Relaxed structures from a DFT study of these cases:
- hydridodimethylaluminium adsorbed on bare Cu(111)
- the reaction AlHMe2 → AlMe2* + H* (AlHMe2 = hydridodimethylaluminium) on bare Cu(111)
- the reaction AlHMe2 → AlHMe* + Me* (AlHMe2 = hydridodimethylaluminium) on bare Cu(111)

They can include metastable forms and reference structures, such as a clean host or a free molecule. Learned potentials proposed many of the starting structures, and made any amorphous part.

A slab (AlC2Cu64H7), relaxed in r2SCAN+rVV10 with the first 32 atoms held:
74
Lattice="10.07 0 0 -5.035 8.7209 0 0 0 25" pbc="T T F"
Cu 0 1.454 6
Cu 2.518 1.454 6
Cu 5.035 1.454 6
Cu 7.552 1.454 6
Cu -1.259 3.634 6
Cu 1.259 3.634 6
Cu 3.776 3.634 6
Cu 6.294 3.634 6
Cu -2.518 5.814 6
Cu 0 5.814 6
Cu 2.518 5.814 6
Cu 5.035 5.814 6
Cu -3.776 7.994 6
Cu -1.259 7.994 6
Cu 1.259 7.994 6
Cu 3.776 7.994 6
Cu 1.259 0.727 8.056
Cu 3.776 0.727 8.056
Cu 6.294 0.727 8.056
Cu 8.811 0.727 8.056
Cu 0 2.907 8.056
Cu 2.518 2.907 8.056
Cu 5.035 2.907 8.056
Cu 7.552 2.907 8.056
Cu -1.259 5.087 8.056
Cu 1.259 5.087 8.056
Cu 3.776 5.087 8.056
Cu 6.294 5.087 8.056
Cu -2.518 7.267 8.056
Cu 0 7.267 8.056
Cu 2.518 7.267 8.056
Cu 5.035 7.267 8.056
Cu 2.51 0.002 10.1
Cu 5.025 0 10.105
Cu 7.546 0.002 10.095
Cu 10.064 0.004 10.09
Cu 1.251 2.188 10.1
Cu 3.768 2.188 10.102
Cu 6.286 2.184 10.099
Cu 8.807 2.185 10.095
Cu -2.522 4.369 10.105
Cu -0.008 4.378 10.118
Cu 2.512 4.364 10.088
Cu 5.024 4.364 10.102
Cu -1.261 6.542 10.111
Cu 1.239 6.539 10.118
Cu 3.766 6.543 10.099
Cu 6.289 6.546 10.1
Cu -0.008 1.454 12.124
Cu 2.51 1.457 12.134
Cu 5.026 1.465 12.137
Cu 7.544 1.458 12.137
Cu -1.282 3.618 12.123
Cu 1.274 3.636 12.141
Cu 3.77 3.638 12.148
Cu 6.279 3.636 12.137
Cu -2.549 5.817 12.14
Cu 2.523 5.8 12.141
Cu 5.028 5.819 12.134
Cu -3.791 8.003 12.135
Cu -1.277 8.02 12.139
Cu 1.261 8.022 12.123
Cu 3.772 8.001 12.124
Cu -0.036 5.834 12.214
H -0.386 6.033 13.751
Al 1.132 5.163 14.318
H -0.269 3.008 14.841
H 2.281 7.461 14.842
H 1.417 2.794 15.309
C 0.599 3.52 15.266
H 3.317 6.115 15.314
C 2.278 6.454 15.268
H 0.352 3.793 16.299
H 1.915 6.531 16.3

A slab (AlC2Cu64H7), relaxed in r2SCAN+rVV10 with the first 32 atoms held:
74
Lattice="10.07 0 0 -5.035 8.7209 0 0 0 25" pbc="T T F"
Cu 0 1.454 6
Cu 2.518 1.454 6
Cu 5.035 1.454 6
Cu 7.552 1.454 6
Cu -1.259 3.634 6
Cu 1.259 3.634 6
Cu 3.776 3.634 6
Cu 6.294 3.634 6
Cu -2.518 5.814 6
Cu 0 5.814 6
Cu 2.518 5.814 6
Cu 5.035 5.814 6
Cu -3.776 7.994 6
Cu -1.259 7.994 6
Cu 1.259 7.994 6
Cu 3.776 7.994 6
Cu 1.259 0.727 8.056
Cu 3.776 0.727 8.056
Cu 6.294 0.727 8.056
Cu 8.811 0.727 8.056
Cu 0 2.907 8.056
Cu 2.518 2.907 8.056
Cu 5.035 2.907 8.056
Cu 7.552 2.907 8.056
Cu -1.259 5.087 8.056
Cu 1.259 5.087 8.056
Cu 3.776 5.087 8.056
Cu 6.294 5.087 8.056
Cu -2.518 7.267 8.056
Cu 0 7.267 8.056
Cu 2.518 7.267 8.056
Cu 5.035 7.267 8.056
Cu 2.515 0.002 10.1
Cu 5.026 0.003 10.096
Cu 10.063 0.005 10.095
Cu 1.251 2.185 10.097
Cu 3.765 2.187 10.097
Cu 6.284 2.183 10.098
Cu 8.804 2.184 10.094
Cu -0.007 4.37 10.101
Cu 2.51 4.373 10.113
Cu 5.023 4.368 10.108
Cu 7.546 4.367 10.098
Cu -1.27 6.547 10.088
Cu 1.269 6.536 10.118
Cu 3.763 6.541 10.11
Cu 6.281 6.547 10.099
Cu 2.503 8.719 10.109
Cu -0.012 1.462 12.136
Cu 2.507 1.456 12.133
Cu 5.022 1.46 12.13
Cu 7.539 1.466 12.125
Cu -1.278 3.638 12.127
Cu 1.234 3.622 12.125
Cu 3.777 3.62 12.138
Cu 6.289 3.636 12.138
Cu -2.53 5.821 12.13
Cu -0.028 5.835 12.133
Cu 5.045 5.818 12.142
Cu -3.782 8.002 12.132
Cu -1.273 8 12.148
Cu 3.781 8.024 12.121
Cu 2.533 5.81 12.209
Cu 1.225 8.001 12.156
H 2.922 5.674 13.743
Al 1.326 6.399 14.313
H 7.391 0.076 14.761
H 0.416 4.01 14.866
C 0.323 5.013 15.29
H -0.744 5.25 15.337
C 1.69 8.089 15.259
H 0.756 8.614 15.481
H 2.153 7.823 16.219
H 0.696 4.976 16.321

A slab (AlC2Cu64H7), relaxed in r2SCAN+rVV10 with the first 32 atoms held:
74
Lattice="10.07 0 0 -5.035 8.7209 0 0 0 25" pbc="T T F"
Cu 0 1.454 6
Cu 2.518 1.454 6
Cu 5.035 1.454 6
Cu 7.552 1.454 6
Cu -1.259 3.634 6
Cu 1.259 3.634 6
Cu 3.776 3.634 6
Cu 6.294 3.634 6
Cu -2.518 5.814 6
Cu 0 5.814 6
Cu 2.518 5.814 6
Cu 5.035 5.814 6
Cu -3.776 7.994 6
Cu -1.259 7.994 6
Cu 1.259 7.994 6
Cu 3.776 7.994 6
Cu 1.259 0.727 8.056
Cu 3.776 0.727 8.056
Cu 6.294 0.727 8.056
Cu 8.811 0.727 8.056
Cu 0 2.907 8.056
Cu 2.518 2.907 8.056
Cu 5.035 2.907 8.056
Cu 7.552 2.907 8.056
Cu -1.259 5.087 8.056
Cu 1.259 5.087 8.056
Cu 3.776 5.087 8.056
Cu 6.294 5.087 8.056
Cu -2.518 7.267 8.056
Cu 0 7.267 8.056
Cu 2.518 7.267 8.056
Cu 5.035 7.267 8.056
Cu 2.514 0.002 10.099
Cu 5.026 0 10.102
Cu 10.062 0.005 10.095
Cu 1.25 2.186 10.098
Cu 3.764 2.185 10.094
Cu 6.283 2.182 10.097
Cu 8.803 2.183 10.094
Cu -0.009 4.366 10.097
Cu 2.509 4.372 10.111
Cu 5.022 4.368 10.108
Cu 7.545 4.366 10.099
Cu -1.272 6.545 10.087
Cu 1.269 6.537 10.118
Cu 3.765 6.541 10.104
Cu 6.279 6.545 10.102
Cu 2.501 8.716 10.114
Cu -0.012 1.462 12.137
Cu 2.506 1.456 12.132
Cu 5.021 1.458 12.127
Cu 7.539 1.464 12.124
Cu -1.278 3.637 12.129
Cu 1.233 3.627 12.13
Cu 3.777 3.616 12.135
Cu 6.289 3.634 12.139
Cu -2.528 5.819 12.133
Cu -0.027 5.829 12.127
Cu 5.044 5.816 12.148
Cu -3.782 8.002 12.134
Cu -1.278 7.996 12.145
Cu 3.785 8.024 12.121
Cu 2.538 5.812 12.194
Cu 1.226 7.997 12.173
H 3.002 5.752 13.709
Al 1.329 6.293 14.305
H 6.91 0.164 14.628
H 0.77 3.825 14.921
C 1.522 8.033 15.215
C 0.546 4.812 15.336
H -0.543 4.9 15.396
H 0.564 8.316 15.661
H 2.241 7.892 16.032
H 0.935 4.84 16.361

A slab (AlC2Cu64H7), relaxed in r2SCAN+rVV10 with the first 32 atoms held:
74
Lattice="10.07 0 0 -5.035 8.7209 0 0 0 25" pbc="T T F"
Cu 0 1.454 6
Cu 2.518 1.454 6
Cu 5.035 1.454 6
Cu 7.552 1.454 6
Cu -1.259 3.634 6
Cu 1.259 3.634 6
Cu 3.776 3.634 6
Cu 6.294 3.634 6
Cu -2.518 5.814 6
Cu 0 5.814 6
Cu 2.518 5.814 6
Cu 5.035 5.814 6
Cu -3.776 7.994 6
Cu -1.259 7.994 6
Cu 1.259 7.994 6
Cu 3.776 7.994 6
Cu 1.259 0.727 8.056
Cu 3.776 0.727 8.056
Cu 6.294 0.727 8.056
Cu 8.811 0.727 8.056
Cu 0 2.907 8.056
Cu 2.518 2.907 8.056
Cu 5.035 2.907 8.056
Cu 7.552 2.907 8.056
Cu -1.259 5.087 8.056
Cu 1.259 5.087 8.056
Cu 3.776 5.087 8.056
Cu 6.294 5.087 8.056
Cu -2.518 7.267 8.056
Cu 0 7.267 8.056
Cu 2.518 7.267 8.056
Cu 5.035 7.267 8.056
Cu 2.52 0.001 10.115
Cu 5.023 0.003 10.108
Cu 7.546 0.006 10.096
Cu 10.063 0.005 10.097
Cu 1.252 2.18 10.096
Cu 3.77 2.18 10.108
Cu 6.285 2.18 10.1
Cu 8.804 2.19 10.1
Cu -0.009 4.364 10.095
Cu 2.508 4.364 10.098
Cu 5.03 4.365 10.099
Cu 7.544 4.361 10.09
Cu 1.242 6.543 10.109
Cu 3.769 6.546 10.095
Cu 6.29 6.543 10.1
Cu -1.264 6.566 10.117
Cu -0.012 1.46 12.133
Cu 2.497 1.478 12.136
Cu 5.034 1.477 12.143
Cu 7.549 1.463 12.134
Cu -1.271 3.635 12.147
Cu 1.248 3.636 12.128
Cu 3.766 3.646 12.139
Cu 6.284 3.638 12.133
Cu -2.524 5.8 12.131
Cu 2.51 5.813 12.125
Cu 5.019 5.813 12.127
Cu -3.807 7.996 12.123
Cu 1.28 8.002 12.122
Cu 3.769 7.997 12.137
Cu -0.021 5.797 12.153
Cu -1.258 8.027 12.209
H -1.109 8.42 13.741
Al -1.373 6.691 14.315
H 1.204 6.333 14.778
H -3.834 7.309 14.901
H 6.536 5.603 15.222
C 0.251 6.079 15.249
C -3.089 6.601 15.277
H 0.234 4.994 15.389
H 0.246 6.539 16.245
H -2.917 6.827 16.336

A slab (AlC2Cu64H7), relaxed in r2SCAN+rVV10 with the first 32 atoms held:
74
Lattice="10.07 0 0 -5.035 8.7209 0 0 0 25" pbc="T T F"
Cu 0 1.454 6
Cu 2.518 1.454 6
Cu 5.035 1.454 6
Cu 7.552 1.454 6
Cu -1.259 3.634 6
Cu 1.259 3.634 6
Cu 3.776 3.634 6
Cu 6.294 3.634 6
Cu -2.518 5.814 6
Cu 0 5.814 6
Cu 2.518 5.814 6
Cu 5.035 5.814 6
Cu -3.776 7.994 6
Cu -1.259 7.994 6
Cu 1.259 7.994 6
Cu 3.776 7.994 6
Cu 1.259 0.727 8.056
Cu 3.776 0.727 8.056
Cu 6.294 0.727 8.056
Cu 8.811 0.727 8.056
Cu 0 2.907 8.056
Cu 2.518 2.907 8.056
Cu 5.035 2.907 8.056
Cu 7.552 2.907 8.056
Cu -1.259 5.087 8.056
Cu 1.259 5.087 8.056
Cu 3.776 5.087 8.056
Cu 6.294 5.087 8.056
Cu -2.518 7.267 8.056
Cu 0 7.267 8.056
Cu 2.518 7.267 8.056
Cu 5.035 7.267 8.056
Cu 2.51 0.006 10.09
Cu 5.03 0.003 10.098
Cu 7.545 0.007 10.087
Cu 10.059 0.003 10.099
Cu 1.252 2.186 10.099
Cu 3.766 2.186 10.099
Cu 6.288 2.182 10.102
Cu 8.801 2.182 10.102
Cu -0.004 4.365 10.104
Cu 2.509 4.372 10.112
Cu 5.022 4.364 10.104
Cu 7.545 4.365 10.099
Cu -1.265 6.547 10.096
Cu 1.262 6.537 10.118
Cu 3.757 6.537 10.117
Cu 6.284 6.547 10.095
Cu -0.009 1.462 12.136
Cu 2.508 1.454 12.134
Cu 5.023 1.463 12.133
Cu 7.543 1.462 12.15
Cu -1.274 3.636 12.137
Cu 1.236 3.622 12.137
Cu 3.779 3.622 12.138
Cu 6.29 3.636 12.137
Cu -2.527 5.821 12.137
Cu -0.035 5.817 12.123
Cu 5.051 5.817 12.121
Cu -3.782 8.004 12.121
Cu -1.272 8.004 12.122
Cu 1.256 8.025 12.136
Cu 3.758 8.024 12.139
Cu 2.508 5.791 12.217
H 2.519 5.415 13.76
Al 2.497 7.164 14.311
H -0.079 7.038 14.812
H 5.083 7.154 14.797
C 0.803 7.505 15.259
C 4.177 7.549 15.265
H 0.6 8.576 15.343
H 4.317 8.625 15.399
H 0.906 7.111 16.278
H 4.101 7.102 16.265

A slab (AlC2Cu64H7), relaxed in r2SCAN+rVV10 with the first 32 atoms held:
74
Lattice="10.07 0 0 -5.035 8.7209 0 0 0 25" pbc="T T F"
Cu 0 1.454 6
Cu 2.518 1.454 6
Cu 5.035 1.454 6
Cu 7.552 1.454 6
Cu -1.259 3.634 6
Cu 1.259 3.634 6
Cu 3.776 3.634 6
Cu 6.294 3.634 6
Cu -2.518 5.814 6
Cu 0 5.814 6
Cu 2.518 5.814 6
Cu 5.035 5.814 6
Cu -3.776 7.994 6
Cu -1.259 7.994 6
Cu 1.259 7.994 6
Cu 3.776 7.994 6
Cu 1.259 0.727 8.056
Cu 3.776 0.727 8.056
Cu 6.294 0.727 8.056
Cu 8.811 0.727 8.056
Cu 0 2.907 8.056
Cu 2.518 2.907 8.056
Cu 5.035 2.907 8.056
Cu 7.552 2.907 8.056
Cu -1.259 5.087 8.056
Cu 1.259 5.087 8.056
Cu 3.776 5.087 8.056
Cu 6.294 5.087 8.056
Cu -2.518 7.267 8.056
Cu 0 7.267 8.056
Cu 2.518 7.267 8.056
Cu 5.035 7.267 8.056
Cu 2.511 0.008 10.1
Cu 5.028 0.01 10.1
Cu 7.542 0.011 10.102
Cu 10.062 0.005 10.096
Cu 1.233 2.176 10.122
Cu 3.768 2.188 10.09
Cu 6.306 2.175 10.094
Cu 8.8 2.185 10.099
Cu -0.005 4.363 10.102
Cu 2.517 4.36 10.105
Cu 5.026 4.359 10.1
Cu 7.538 4.36 10.107
Cu -1.263 6.544 10.098
Cu 1.253 6.542 10.1
Cu 6.284 6.543 10.099
Cu 3.765 6.565 10.116
Cu 2.511 1.46 12.135
Cu 5.026 1.472 12.13
Cu 1.251 3.638 12.138
Cu -1.263 3.66 12.134
Cu -2.527 5.824 12.127
Cu -0.01 5.819 12.14
Cu 2.51 5.816 12.137
Cu 5.022 5.821 12.122
Cu -3.771 7.992 12.128
Cu -1.271 8 12.132
Cu 1.232 7.983 12.125
Cu -0.013 1.457 12.189
Cu 7.532 1.472 12.227
Cu 3.77 3.631 12.164
Cu 6.281 3.626 12.155
Cu 3.766 8.003 12.184
H 8.79 0.734 13.131
Al 6.049 2.249 14.312
H 6.512 4.82 14.772
H 1.354 8.544 15.111
H 4.685 0.24 15.174
C 6.389 3.894 15.337
C 5.691 0.627 15.366
H 7.299 3.743 15.929
H 5.56 4.035 16.041
H 5.779 0.832 16.438

A slab (AlC2Cu64H7), relaxed in r2SCAN+rVV10 with the first 32 atoms held:
74
Lattice="10.07 0 0 -5.035 8.7209 0 0 0 25" pbc="T T F"
Cu 0 1.454 6
Cu 2.518 1.454 6
Cu 5.035 1.454 6
Cu 7.552 1.454 6
Cu -1.259 3.634 6
Cu 1.259 3.634 6
Cu 3.776 3.634 6
Cu 6.294 3.634 6
Cu -2.518 5.814 6
Cu 0 5.814 6
Cu 2.518 5.814 6
Cu 5.035 5.814 6
Cu -3.776 7.994 6
Cu -1.259 7.994 6
Cu 1.259 7.994 6
Cu 3.776 7.994 6
Cu 1.259 0.727 8.056
Cu 3.776 0.727 8.056
Cu 6.294 0.727 8.056
Cu 8.811 0.727 8.056
Cu 0 2.907 8.056
Cu 2.518 2.907 8.056
Cu 5.035 2.907 8.056
Cu 7.552 2.907 8.056
Cu -1.259 5.087 8.056
Cu 1.259 5.087 8.056
Cu 3.776 5.087 8.056
Cu 6.294 5.087 8.056
Cu -2.518 7.267 8.056
Cu 0 7.267 8.056
Cu 2.518 7.267 8.056
Cu 5.035 7.267 8.056
Cu -0.007 0.017 10.114
Cu 2.517 0.011 10.11
Cu 5.025 0.002 10.086
Cu 7.544 0.02 10.115
Cu 1.249 2.177 10.126
Cu 3.771 2.181 10.062
Cu 6.302 2.195 10.14
Cu 8.802 2.182 10.105
Cu 7.549 4.349 10.141
Cu -0.02 4.357 10.112
Cu 2.503 4.366 10.07
Cu 5.041 4.357 10.103
Cu -1.268 6.545 10.098
Cu 1.253 6.546 10.091
Cu 3.77 6.54 10.089
Cu 6.286 6.537 10.102
Cu 5.012 1.427 12.116
Cu 3.71 3.639 12.086
Cu 1.27 3.662 12.12
Cu -2.513 5.838 12.134
Cu -0.007 5.826 12.125
Cu 2.5 5.821 12.133
Cu 5.006 5.833 12.142
Cu -3.78 7.999 12.129
Cu -1.267 7.994 12.142
Cu 1.244 7.997 12.127
Cu 3.765 7.965 12.114
Cu 7.56 1.448 12.22
Cu -0.014 1.456 12.2
Cu 2.525 1.46 12.165
Cu -1.236 3.616 12.198
Cu 6.281 3.687 12.22
H 6.389 3.894 13.815
C -1.154 2.152 13.88
Al 4.905 2.907 14.044
H 8.042 1.633 14.302
H -0.272 1.664 14.321
H -1.175 3.172 14.293
C 4.552 2.673 15.944
H 4.392 1.617 16.175
H 3.643 3.21 16.226
H 5.37 3.041 16.566
